Relaxed structures from a DFT study of a Ga dangling bond (backed by three N) near the interface of SiO2 on the polar faces of Al0.25Ga0.75N

They can include metastable forms and reference structures, such as a clean host or a free molecule. Learned potentials proposed many of the starting structures, and made any amorphous part.

A reaction's end (Al20FGa59H6N75O73Si33, net moment 1 μB), relaxed in r2SCAN:
267
Lattice="11.4786 0 0 -0.4415 11.4701 0 0.8757 -0.6175 24.9292" pbc="T T T"
N 2.268 8.836 0.428
N 8.464 7.176 0.491
N 4.589 11.053 0.566
N 9.368 4.151 0.667
N 6.212 4.888 0.728
N 3.265 5.713 0.697
N 0.127 6.441 0.679
N 5.396 7.923 0.665
N 1.841 0.408 0.849
N 7.189 1.897 0.849
N 1 3.389 0.828
N 10.721 9.557 0.825
N 7.748 10.315 0.821
N 10.339 1.131 0.916
N 4.098 2.693 0.939
Ga 7.998 5.4 1.241
Ga 1.888 7.024 1.242
Ga 10.261 7.706 1.216
Ga 4.063 9.289 1.194
Ga 6.757 0.078 1.329
Ga 3.708 0.842 1.285
Ga 11.12 4.693 1.315
Ga 7.184 8.509 1.295
Al 1.017 10.059 1.263
Al 0.559 1.653 1.442
Ga 8.974 2.387 1.388
Ga 2.751 3.972 1.405
Al 4.988 6.167 1.358
Al 9.449 10.849 1.412
Ga 5.876 3.164 1.483
N 7.992 5.439 3.228
N 1.935 7.004 3.232
N 10.234 7.713 3.193
N 7.117 8.479 3.241
N 4.067 9.217 3.197
N 1.06 9.976 3.182
N 6.732 0.085 3.28
N 3.685 0.849 3.262
N 0.587 1.642 3.306
N 8.928 2.401 3.332
N 2.768 3.992 3.339
N 11.129 4.683 3.262
N 4.968 6.21 3.26
N 9.4 10.789 3.286
N 5.868 3.2 3.395
Ga 0.126 6.473 3.848
Al 5.381 7.979 3.848
Ga 10.737 9.495 3.835
Ga 1.91 0.324 3.855
Ga 10.279 1.121 3.901
Ga 4.081 2.648 3.926
Ga 0.995 3.436 3.928
Ga 9.352 4.204 3.906
Al 6.277 4.966 3.91
Al 3.224 5.739 3.89
Ga 8.471 7.213 3.868
Al 2.344 8.751 3.856
Ga 7.614 10.269 3.893
Ga 4.53 11.013 3.891
Ga 7.164 1.868 3.955
N 1.889 0.333 5.804
N 10.264 1.11 5.836
N 6.276 4.958 5.808
N 3.19 5.741 5.795
N 0.143 6.439 5.822
N 8.469 7.229 5.819
N 5.364 8.015 5.761
N 2.361 8.724 5.783
N 10.715 9.501 5.785
N 7.137 1.832 5.894
N 4.068 2.641 5.865
N 0.957 3.445 5.862
N 9.397 4.207 5.855
N 7.563 10.302 5.851
N 4.546 10.998 5.855
Ga 0.561 1.624 6.429
Ga 8.927 2.394 6.438
Al 11.137 4.69 6.436
Al 1.884 6.967 6.395
Ga 10.25 7.718 6.413
Al 4.096 9.249 6.433
Ga 1.006 10.012 6.404
Ga 9.368 10.779 6.405
Al 6.702 0.08 6.468
Ga 3.66 0.835 6.458
Ga 5.84 3.177 6.497
Ga 2.746 3.947 6.458
Ga 8.03 5.449 6.502
Ga 4.963 6.235 6.494
Ga 7.126 8.493 6.468
N 11.134 4.662 8.325
N 1.884 6.939 8.296
N 4.13 9.224 8.349
N 9.356 10.771 8.347
N 6.678 0.098 8.364
N 3.617 0.873 8.407
N 0.58 1.588 8.372
N 8.922 2.381 8.361
N 2.78 3.901 8.405
N 10.211 7.729 8.357
N 7.084 8.461 8.431
N 0.997 10.06 8.37
N 5.801 3.21 8.459
N 7.983 5.422 8.457
N 5.012 6.229 8.49
Al 1.888 0.358 8.936
Ga 10.25 1.101 8.93
Ga 0.078 6.457 8.923
Ga 2.339 8.733 8.873
Ga 7.152 1.89 9.017
Al 4.062 2.637 9.003
Ga 0.994 3.398 9.011
Ga 9.368 4.158 9.016
Ga 3.229 5.677 9.046
Ga 10.677 9.501 8.953
Ga 7.565 10.271 8.96
Al 6.271 4.936 9.141
Ga 8.454 7.216 9.086
Al 5.375 7.993 9.134
Ga 4.483 11.034 9.067
N 1.841 0.349 10.826
N 11.588 6.487 10.844
N 2.291 8.695 10.82
N 10.25 1.101 10.868
N 4.034 2.631 10.859
N 9.396 4.09 10.936
N 10.681 9.525 10.95
N 7.584 10.282 10.88
N 7.23 1.891 10.951
N 0.955 3.309 10.97
N 3.166 5.734 11.046
N 8.479 7.218 11.029
N 6.283 4.922 11.106
N 5.316 8.054 11.101
N 4.437 10.996 11.06
Al 1.823 6.959 11.233
Ga 1.008 10.025 11.217
Al 0.512 1.541 11.4
Ga 9.328 10.798 11.377
Ga 6.691 0.12 11.544
Al 8.97 2.355 11.546
Ga 11.165 4.675 11.51
Ga 3.62 0.911 11.635
Ga 5.798 3.069 11.595
Ga 2.734 3.871 11.73
Ga 8.128 5.394 11.694
Ga 10.26 7.713 11.711
Ga 7.165 8.526 11.667
Al 3.913 9.261 11.701
Ga 4.951 6.22 11.811
O 5.381 2.128 13.124
O 11.749 1.012 13.157
O 9.362 2.142 13.238
O 11.447 5.164 13.236
H 10.512 7.881 13.213
O 2.983 9.218 13.221
O 7.021 -0.056 13.291
F 2.855 0.805 13.293
O 8.768 5.299 13.394
O 7.587 8.918 13.415
H 1.137 0.899 13.621
O 5.026 6.249 13.642
O 9.134 11.046 13.825
Si 10.245 1.081 14.018
Si 7.539 10.392 14.047
Si 10.163 5.261 14.2
Si 5.411 2.367 14.712
Si 3.186 9.237 14.84
O 6.531 3.545 14.932
O 4.364 10.312 15.007
Si 4.333 6.354 15.096
O 3.907 2.765 15.168
O 10.293 3.998 15.21
O 3.122 5.249 15.178
O 10.217 6.552 15.213
O 3.615 7.774 15.31
O 10.778 1.471 15.476
O 1.314 3.229 15.641
O 6.974 10.442 15.566
O 5.868 1.138 15.658
Si 2.843 3.783 15.803
O 1.894 9.573 15.789
Si 5.479 11.02 15.919
Si 11.23 2.978 16.004
O 7.968 5.522 16.052
Si 7.327 4.021 16.247
O 5.34 6.284 16.393
Si 9.114 6.657 16.378
O 8.728 8.24 16.577
O 10.957 9.703 16.695
O 8.379 2.915 16.792
Si 1.024 9.428 17.159
O 3.116 3.869 17.373
O 6.231 4.119 17.448
Si 9.525 9.393 17.411
O 5.071 10.643 17.429
O 10.848 3.045 17.584
O 8.625 10.719 17.703
Si 5.806 5.637 17.819
O 9.679 6.218 17.835
O 1.119 7.981 17.938
Si 9.306 2.922 18.134
O 1.51 10.575 18.225
O 7.113 6.24 18.618
Si 3.239 4.653 18.759
O 4.549 5.613 18.823
O 1.95 5.606 18.943
O 9.941 8.897 18.901
Si 5.49 -0.378 18.976
O 9.142 1.555 18.959
Si 8.64 5.758 18.998
Si 8.573 0.051 19.051
O 4.546 0.935 19.148
O 8.833 4.145 19.099
O 6.997 0.088 19.287
Si 1.486 7.115 19.284
Si 1.749 -0.343 19.748
O 3.412 3.46 19.817
O 4.568 9.787 19.837
O 2.131 1.214 19.947
O 2.723 7.872 19.994
Si 3.611 1.887 20.087
Si 10.044 9.827 20.233
O 11.258 10.881 20.179
O 11.727 6.892 20.335
O 8.726 10.74 20.346
O 9.076 6.461 20.377
Si 3.36 9.164 20.727
O 2.228 10.318 20.801
Si 10.343 7.126 21.131
O 10.2 8.719 21.378
O 4.33 1.925 21.529
O 5.771 -0.246 22.08
O 3.669 8.702 22.263
Si 5.233 1.165 22.604
O 10.206 6.475 22.65
O 6.166 8.629 23.136
O 5.337 4.179 23.215
O 1.564 7.305 23.205
O 11.488 4.23 23.274
O 2.737 4.706 23.316
O 6.434 1.933 23.385
O 10.157 1.903 23.367
O 8.77 4.109 23.353
O 7.412 6.253 23.378
O 8.18 -0.564 23.549
O 1.524 0.882 23.477
O 4.681 6.602 23.512
O 8.739 8.328 23.534
Si 2.685 8.388 23.534
Ga 5.996 10.363 23.509
O 10.317 10.353 23.613
O 4.107 0.643 23.733
Ga 7.008 3.72 23.712
Ga 1.166 5.568 23.651
Si 8.969 6.746 23.678
O 1.964 9.86 23.652
Si 10.189 3.45 23.777
Si 4.189 5.073 23.822
Si 6.151 7.227 23.814
Ga 11.258 0.596 23.864
Si 2.687 -0.059 24.017
Si 8.842 9.854 23.979
H 1.903 2.757 24.731
H 11.543 9.032 24.733
H 8.024 1.254 24.753
H 5.073 2.125 24.856

A reaction's end (Al20FGa59H6N75O73Si33, net moment 1 μB), relaxed in r2SCAN:
267
Lattice="11.4786 0 0 -0.4415 11.4701 0 0.8757 -0.6175 24.9292" pbc="T T T"
N 2.297 8.847 0.449
N 8.492 7.185 0.492
N 4.626 11.071 0.577
N 9.403 4.164 0.68
N 6.241 4.903 0.744
N 3.298 5.726 0.718
N 0.16 6.453 0.704
N 5.422 7.945 0.681
N 1.038 3.402 0.846
N 10.752 9.57 0.845
N 7.786 10.339 0.839
N 1.878 0.422 0.874
N 10.376 1.14 0.926
N 7.225 1.913 0.863
N 4.136 2.706 0.949
Ga 10.292 7.719 1.231
Ga 4.096 9.312 1.213
Ga 6.792 0.093 1.345
Ga 3.749 0.856 1.3
Ga 11.156 4.705 1.334
Ga 8.032 5.414 1.251
Ga 1.922 7.039 1.265
Ga 7.22 8.528 1.303
Al 1.05 10.072 1.281
Ga 9.014 2.399 1.402
Ga 2.791 3.983 1.423
Al 5.023 6.186 1.374
Al 9.486 10.863 1.436
Al 0.595 1.665 1.458
Ga 5.912 3.18 1.499
N 8.041 5.458 3.239
N 10.281 7.729 3.211
N 4.117 9.236 3.219
N 1.11 9.989 3.197
N 6.783 0.096 3.297
N 3.739 0.863 3.278
N 0.634 1.654 3.321
N 8.98 2.413 3.346
N 11.178 4.697 3.28
N 5.017 6.229 3.277
N 1.983 7.02 3.253
N 7.168 8.495 3.253
N 9.452 10.803 3.308
N 5.917 3.215 3.412
N 2.819 4.005 3.358
Ga 1.963 0.336 3.864
Ga 10.331 1.133 3.925
Ga 4.131 2.659 3.946
Ga 1.042 3.446 3.941
Ga 9.398 4.219 3.917
Al 6.329 4.984 3.921
Al 3.274 5.755 3.905
Ga 0.173 6.489 3.866
Ga 8.52 7.232 3.89
Al 5.436 7.999 3.865
Al 2.394 8.768 3.877
Ga 10.791 9.51 3.858
Ga 7.669 10.283 3.914
Ga 4.584 11.031 3.918
Ga 7.215 1.879 3.965
N 1.963 0.345 5.806
N 6.341 4.977 5.819
N 3.252 5.76 5.81
N 0.202 6.456 5.84
N 8.533 7.254 5.845
N 5.436 8.035 5.78
N 2.425 8.744 5.804
N 10.792 9.52 5.806
N 10.332 1.122 5.86
N 7.2 1.84 5.902
N 4.13 2.653 5.891
N 1.012 3.455 5.874
N 9.452 4.225 5.863
N 7.637 10.318 5.872
N 4.618 11.016 5.887
Ga 0.641 1.624 6.444
Ga 8.987 2.41 6.443
Al 11.193 4.703 6.441
Al 1.943 6.988 6.408
Ga 10.317 7.746 6.443
Ga 1.079 10.04 6.441
Ga 9.445 10.787 6.443
Al 6.784 0.091 6.496
Ga 3.716 0.842 6.485
Ga 5.915 3.19 6.494
Ga 2.799 3.964 6.457
Ga 8.095 5.471 6.52
Ga 5.032 6.256 6.499
Ga 7.196 8.52 6.506
Al 4.163 9.263 6.451
N 11.189 4.667 8.327
N 1.951 6.961 8.309
N 6.79 0.103 8.4
N 3.697 0.882 8.447
N 0.688 1.573 8.379
N 8.979 2.398 8.358
N 2.833 3.919 8.405
N 10.296 7.764 8.385
N 4.211 9.237 8.365
N 1.103 10.103 8.401
N 9.468 10.776 8.38
N 5.888 3.226 8.453
N 8.053 5.45 8.476
N 5.088 6.253 8.499
N 7.166 8.499 8.478
Ga 10.339 1.133 8.916
Al 4.146 2.666 8.945
Ga 0.137 6.463 8.924
Ga 2.409 8.764 8.897
Ga 7.228 1.902 9.046
Ga 1.028 3.378 8.996
Ga 9.425 4.162 9.027
Ga 3.301 5.701 9.009
Ga 10.817 9.527 9.032
Ga 7.702 10.295 9.046
Al 1.977 0.371 9.062
Al 6.34 4.951 9.142
Ga 8.539 7.247 9.11
Ga 4.59 11.043 9.051
Al 5.455 8.017 9.157
N 10.342 1.192 10.791
N 4.118 2.712 10.794
N 0.178 6.48 10.846
N 2.402 8.673 10.818
N 0.987 3.295 10.948
N 9.441 4.089 10.946
N 2.005 0.381 11.034
N 7.269 1.897 11.005
N 3.233 5.724 11.025
N 10.887 9.541 10.998
N 7.793 10.316 10.986
N 4.564 11.017 11.047
N 6.334 4.926 11.105
N 8.563 7.243 11.052
N 5.384 8.083 11.144
Al 1.894 6.955 11.17
Ga 2.747 3.895 11.449
Ga 11.21 4.673 11.501
Ga 9.607 10.89 11.455
Ga 6.845 0.093 11.607
Ga 3.829 0.989 11.551
Al 0.537 1.481 11.632
Al 9.044 2.338 11.568
Ga 5.851 3.076 11.614
Al 3.967 9.315 11.639
Ga 1.202 10.018 11.593
Ga 8.18 5.409 11.666
Ga 10.361 7.746 11.72
Ga 7.271 8.555 11.731
Ga 5.019 6.228 11.815
O 11.316 0.294 12.968
O 5.092 1.969 13.065
O 2.554 9.662 13.078
O 9.283 1.907 13.24
H 1.266 2.404 13.179
F 2.606 3.63 13.217
O 11.406 5.158 13.233
H 10.575 7.887 13.233
O 6.887 -0.187 13.367
O 8.708 5.239 13.38
O 7.464 8.82 13.524
O 5.021 6.063 13.637
Si 10.153 0.815 14.052
Si 10.108 5.223 14.173
Si 7.356 10.271 14.224
O 8.859 10.937 14.384
Si 5.261 2.291 14.675
O 6.43 3.447 14.725
O 3.443 7.816 14.683
Si 2.908 9.328 14.679
O 4.081 10.395 14.866
Si 4.221 6.417 14.995
O 10.179 3.939 15.147
O 3.827 2.743 15.246
O 10.139 6.521 15.174
O 3.067 5.308 15.293
O 10.867 1.43 15.359
O 5.745 1.083 15.63
O 1.215 3.304 15.638
O 6.588 10.214 15.662
Si 2.751 3.804 15.815
O 1.775 9.482 15.808
Si 11.146 2.934 15.93
O 7.791 5.582 15.885
Si 5.179 10.967 15.901
Si 7.155 4.075 16.042
Si 8.974 6.665 16.271
O 5.131 6.606 16.359
O 8.621 8.254 16.462
O 8.17 2.994 16.685
O 10.874 9.679 16.655
O 5.956 4.257 17.126
Si 0.908 9.403 17.183
Si 9.415 9.397 17.308
O 2.959 3.807 17.403
O 4.596 10.63 17.363
O 10.664 2.992 17.491
O 8.541 10.743 17.551
Si 5.622 5.746 17.677
O 9.498 6.206 17.736
O 1.024 7.958 17.948
Si 9.112 2.938 18.012
O 1.392 10.559 18.238
O 6.952 6.241 18.509
O 4.407 5.619 18.729
O 8.879 1.571 18.821
Si 3.117 4.63 18.757
O 9.785 8.907 18.816
Si 5.271 -0.404 18.901
Si 8.407 0.037 18.882
Si 8.473 5.757 18.909
O 6.824 -0.043 19.022
O 8.655 4.145 19.008
O 1.822 5.574 18.975
O 4.438 0.962 19.168
Si 1.373 7.09 19.295
Si 1.616 -0.364 19.769
O 4.406 9.793 19.827
O 3.317 3.465 19.851
O 2.036 1.183 20.005
O 2.615 7.826 20.019
Si 3.508 1.89 20.128
Si 9.867 9.84 20.148
O 8.557 10.771 20.205
O 11.108 10.871 20.151
O 8.93 6.447 20.291
O 11.583 6.924 20.308
Si 3.231 9.138 20.732
O 2.062 10.255 20.821
Si 10.176 7.135 21.064
O 9.968 8.727 21.297
O 4.265 1.918 21.556
O 5.798 -0.219 22.061
O 3.63 8.702 22.252
Si 5.229 1.177 22.597
O 10.109 6.482 22.578
O 6.147 8.653 23.147
O 5.357 4.212 23.22
O 1.556 7.32 23.24
O 11.482 4.285 23.277
O 2.756 4.712 23.343
O 10.205 1.922 23.377
O 6.427 1.955 23.374
O 8.781 4.109 23.376
O 7.399 6.267 23.395
O 1.559 0.891 23.498
O 4.675 6.629 23.537
Ga 6.019 10.394 23.502
O 8.208 -0.548 23.557
O 8.727 8.342 23.577
Si 2.692 8.392 23.558
O 10.343 10.357 23.608
Ga 7.019 3.732 23.724
Ga 1.191 5.581 23.676
Si 8.955 6.758 23.683
O 1.978 9.866 23.692
O 4.144 0.623 23.75
Si 10.211 3.468 23.791
Si 4.207 5.091 23.843
Si 6.149 7.253 23.831
Ga 11.29 0.6 23.874
Si 2.715 -0.054 24.044
Si 8.868 9.872 23.995
H 1.944 2.771 24.75
H 8.064 1.268 24.767
H 11.574 9.046 24.753
H 5.115 2.134 24.865

A reaction's end (Al20FGa59H5N75O73Si33), relaxed in r2SCAN:
266
Lattice="11.4786 0 0 -0.4415 11.4701 0 0.8757 -0.6175 24.9292" pbc="T T T"
N 2.291 8.84 0.45
N 8.487 7.175 0.493
N 4.616 11.063 0.587
N 9.396 4.156 0.688
N 6.233 4.894 0.749
N 3.287 5.718 0.727
N 0.153 6.447 0.709
N 5.414 7.933 0.691
N 10.748 9.565 0.846
N 7.778 10.325 0.844
N 1.875 0.418 0.864
N 10.368 1.132 0.931
N 7.218 1.904 0.868
N 1.027 3.395 0.851
N 4.127 2.697 0.952
Ga 10.286 7.714 1.235
Ga 4.087 9.301 1.219
Ga 3.738 0.849 1.31
Ga 11.148 4.7 1.342
Ga 8.023 5.406 1.256
Ga 1.913 7.034 1.271
Ga 7.213 8.516 1.309
Al 1.046 10.068 1.282
Ga 6.786 0.084 1.35
Ga 9.007 2.391 1.406
Ga 2.78 3.974 1.43
Al 5.013 6.175 1.381
Al 9.479 10.855 1.438
Al 0.588 1.657 1.458
Ga 5.903 3.17 1.502
N 8.03 5.454 3.245
N 10.271 7.727 3.215
N 4.103 9.23 3.225
N 1.098 9.988 3.201
N 6.771 0.091 3.302
N 3.723 0.859 3.286
N 0.624 1.649 3.323
N 8.97 2.408 3.35
N 11.166 4.694 3.289
N 5.003 6.223 3.283
N 1.97 7.018 3.26
N 7.155 8.489 3.26
N 9.441 10.798 3.311
N 5.906 3.21 3.415
N 2.805 4.001 3.365
Ga 1.947 0.332 3.878
Ga 10.32 1.127 3.929
Ga 4.118 2.657 3.949
Ga 1.028 3.44 3.95
Ga 9.386 4.213 3.924
Al 6.315 4.981 3.924
Al 3.259 5.753 3.912
Ga 0.16 6.488 3.875
Ga 8.511 7.227 3.894
Al 5.42 7.993 3.87
Al 2.379 8.766 3.886
Ga 10.78 9.507 3.866
Ga 7.658 10.278 3.919
Ga 4.57 11.025 3.92
Ga 7.206 1.876 3.969
N 1.939 0.344 5.823
N 6.322 4.98 5.821
N 3.231 5.762 5.817
N 8.523 7.253 5.849
N 5.412 8.033 5.785
N 2.403 8.745 5.815
N 10.776 9.521 5.815
N 10.316 1.117 5.864
N 7.19 1.842 5.906
N 4.113 2.655 5.891
N 0.993 3.45 5.883
N 9.437 4.219 5.87
N 0.186 6.46 5.85
N 7.621 10.315 5.878
N 4.598 11.013 5.888
Al 11.177 4.707 6.446
Al 1.926 6.991 6.425
Al 6.763 0.092 6.49
Ga 3.699 0.844 6.482
Ga 0.615 1.622 6.467
Ga 8.98 2.402 6.459
Ga 5.899 3.192 6.49
Ga 2.781 3.965 6.46
Ga 8.079 5.47 6.517
Ga 5.009 6.253 6.508
Ga 10.303 7.752 6.46
Ga 7.175 8.513 6.5
Al 4.139 9.263 6.459
Ga 1.057 10.038 6.463
Ga 9.431 10.787 6.452
N 11.173 4.684 8.327
N 1.933 6.967 8.331
N 6.76 0.112 8.388
N 3.675 0.892 8.437
N 0.651 1.575 8.408
N 8.98 2.389 8.379
N 5.871 3.232 8.445
N 2.812 3.923 8.405
N 10.28 7.781 8.408
N 4.178 9.241 8.376
N 1.073 10.102 8.432
N 9.441 10.774 8.389
N 8.034 5.451 8.47
N 5.057 6.251 8.512
N 7.135 8.486 8.466
Al 4.129 2.674 8.942
Ga 0.119 6.474 8.944
Ga 2.382 8.766 8.934
Ga 10.314 1.107 8.982
Ga 7.213 1.911 9.032
Ga 1.007 3.394 8.999
Ga 9.413 4.171 9.02
Ga 3.271 5.695 9.035
Ga 7.662 10.288 9.008
Ga 4.559 11.053 9.046
Al 1.963 0.38 9.063
Al 6.324 4.954 9.138
Ga 8.519 7.246 9.105
Ga 10.782 9.546 9.083
Al 5.424 8.018 9.156
N 4.11 2.729 10.784
N 10.315 1.128 10.885
N 0.959 3.32 10.933
N 9.43 4.106 10.931
N 0.154 6.498 10.866
N 2.365 8.687 10.873
N 7.703 10.294 10.925
N 2.004 0.406 11.015
N 7.262 1.914 10.986
N 8.544 7.245 11.046
N 4.531 11.037 11.035
N 6.325 4.934 11.098
N 3.196 5.713 11.067
N 5.345 8.084 11.146
N 10.835 9.586 11.082
Al 1.867 6.96 11.225
Ga 6.799 0.111 11.535
Ga 2.72 3.872 11.495
Ga 11.189 4.684 11.513
Ga 9.444 10.842 11.548
Ga 3.81 1.022 11.576
Al 0.566 1.556 11.592
Al 9.029 2.368 11.565
Ga 5.839 3.086 11.6
Ga 1.184 10.067 11.589
Ga 8.169 5.413 11.67
Ga 10.333 7.75 11.748
Ga 7.227 8.541 11.683
Al 3.948 9.347 11.673
Ga 4.998 6.223 11.803
O 5.09 1.968 13.05
F 2.521 3.222 13.149
O 2.686 9.761 13.121
O 11.702 0.918 13.184
O 11.411 5.151 13.249
O 6.945 -0.11 13.301
O 9.307 2.114 13.257
H 10.548 7.859 13.261
O 8.718 5.252 13.38
O 7.55 8.879 13.453
O 5.043 6.041 13.619
O 9.09 11.015 13.744
Si 10.292 1.062 13.971
Si 7.515 10.37 14.045
Si 10.111 5.232 14.189
O 3.276 7.674 14.58
Si 5.247 2.245 14.671
Si 3.019 9.261 14.685
O 6.417 3.4 14.763
Si 4.148 6.334 14.93
O 4.415 10.013 14.923
O 3.018 5.179 15.116
O 10.191 3.988 15.211
O 10.123 6.543 15.177
O 3.818 2.663 15.275
O 10.619 1.44 15.505
O 5.696 0.98 15.559
O 6.947 10.415 15.57
O 1.177 3.179 15.675
Si 2.706 3.724 15.768
O 1.911 9.518 15.834
O 7.772 5.59 15.886
Si 5.408 10.879 15.863
Si 11.091 2.933 16.008
Si 7.142 4.074 16.06
O 5.022 6.563 16.316
Si 8.969 6.666 16.285
O 8.661 8.264 16.515
O 8.157 3.012 16.735
O 10.942 9.654 16.654
O 5.939 4.27 17.136
Si 0.986 9.379 17.176
O 2.941 3.894 17.342
Si 9.49 9.392 17.352
O 4.913 10.538 17.355
O 10.643 3.061 17.574
O 8.63 10.745 17.628
Si 5.589 5.765 17.651
O 9.481 6.18 17.745
O 1.079 7.919 17.922
Si 9.087 2.971 18.073
O 1.461 10.519 18.25
O 6.925 6.287 18.469
Si 3.134 4.632 18.732
O 4.397 5.657 18.727
O 8.897 1.593 18.874
Si 8.431 5.783 18.917
O 9.887 8.91 18.853
Si 4.95 10.999 18.905
Si 8.49 0.044 18.958
O 1.834 5.545 19.032
O 4.494 0.871 19.1
O 8.587 4.17 19.061
O 6.916 -0.066 19.168
Si 1.381 7.07 19.3
Si 1.706 -0.37 19.767
O 3.423 3.422 19.752
O 4.475 9.717 19.799
O 2.106 1.186 19.947
O 2.595 7.837 20.037
Si 3.598 1.85 20.052
Si 9.965 9.841 20.19
O 11.214 10.855 20.194
O 8.893 6.501 20.285
O 11.567 6.896 20.283
O 8.676 10.794 20.269
Si 3.286 9.12 20.732
O 2.183 10.301 20.829
Si 10.174 7.127 21.06
O 10.033 8.72 21.333
O 4.348 1.896 21.48
O 5.785 -0.259 22.079
O 3.653 8.668 22.256
Si 5.247 1.161 22.582
O 10.095 6.455 22.566
O 5.341 4.176 23.242
O 1.554 7.316 23.242
O 6.152 8.637 23.162
O 11.478 4.278 23.288
O 2.748 4.703 23.348
O 6.447 1.933 23.362
O 10.195 1.915 23.384
O 8.776 4.103 23.385
O 7.394 6.251 23.401
O 1.545 0.883 23.495
O 4.679 6.605 23.542
Ga 6.015 10.376 23.523
O 8.202 -0.562 23.567
O 8.733 8.327 23.575
Si 2.697 8.384 23.555
O 10.337 10.348 23.617
O 4.126 0.661 23.725
Ga 7.015 3.713 23.728
Ga 1.186 5.576 23.681
Si 8.951 6.741 23.682
O 1.998 9.866 23.674
Si 10.206 3.461 23.799
Si 6.147 7.236 23.842
Ga 11.279 0.592 23.878
Si 4.199 5.074 23.853
Si 2.715 -0.051 24.03
Si 8.863 9.857 23.999
H 8.056 1.258 24.771
H 1.933 2.768 24.754
H 11.569 9.041 24.754
H 5.093 2.122 24.867
